Relaxed surfaces of Ti2IrGa3 (P63/mmc)

Miller indices refer to the conventional cell with roughly a = 5.1 Å, c = 8.1 Å. A slab's termination, or an adsorbate's site, needn't be the most stable one. Unless it was free, the lattice is the bulk crystal's, which may come from another functional.

A (10-10) slab with Cl added as an adsorbate (ClGa12Ir4Ti8, net moment 6.7 μB), relaxed in r2SCAN with the first 12 atoms held:
25
Lattice="5.0909 0 0 0 8.1326 0 0 0 22.1285" pbc="T T F"
Ga 2.545 6.099 5.944
Ti 0 4.614 6.48
Ti 0 7.585 6.48
Ga 1.198 2.033 6.746
Ga 3.893 2.033 6.746
Ir 2.545 0.031 7.536
Ir 2.545 4.035 7.536
Ga 1.265 6.099 8.394
Ga 3.826 6.099 8.394
Ga 2.545 2.033 9.064
Ti 0 0.495 9.186
Ti 0 3.571 9.186
Ti 2.529 4.568 10.439
Ti 2.529 7.631 10.439
Ga 0.006 6.099 10.573
Ga 1.275 2.033 11.188
Ga 3.778 2.033 11.272
Ir 5.071 4.088 12.11
Ir 5.071 8.111 12.11
Ga 3.667 6.099 12.817
Ga 1.276 6.099 12.957
Ti 2.491 0.525 13.185
Ti 2.491 3.541 13.185
Ga 0.15 2.033 13.584
Cl 3.172 2.033 15.112
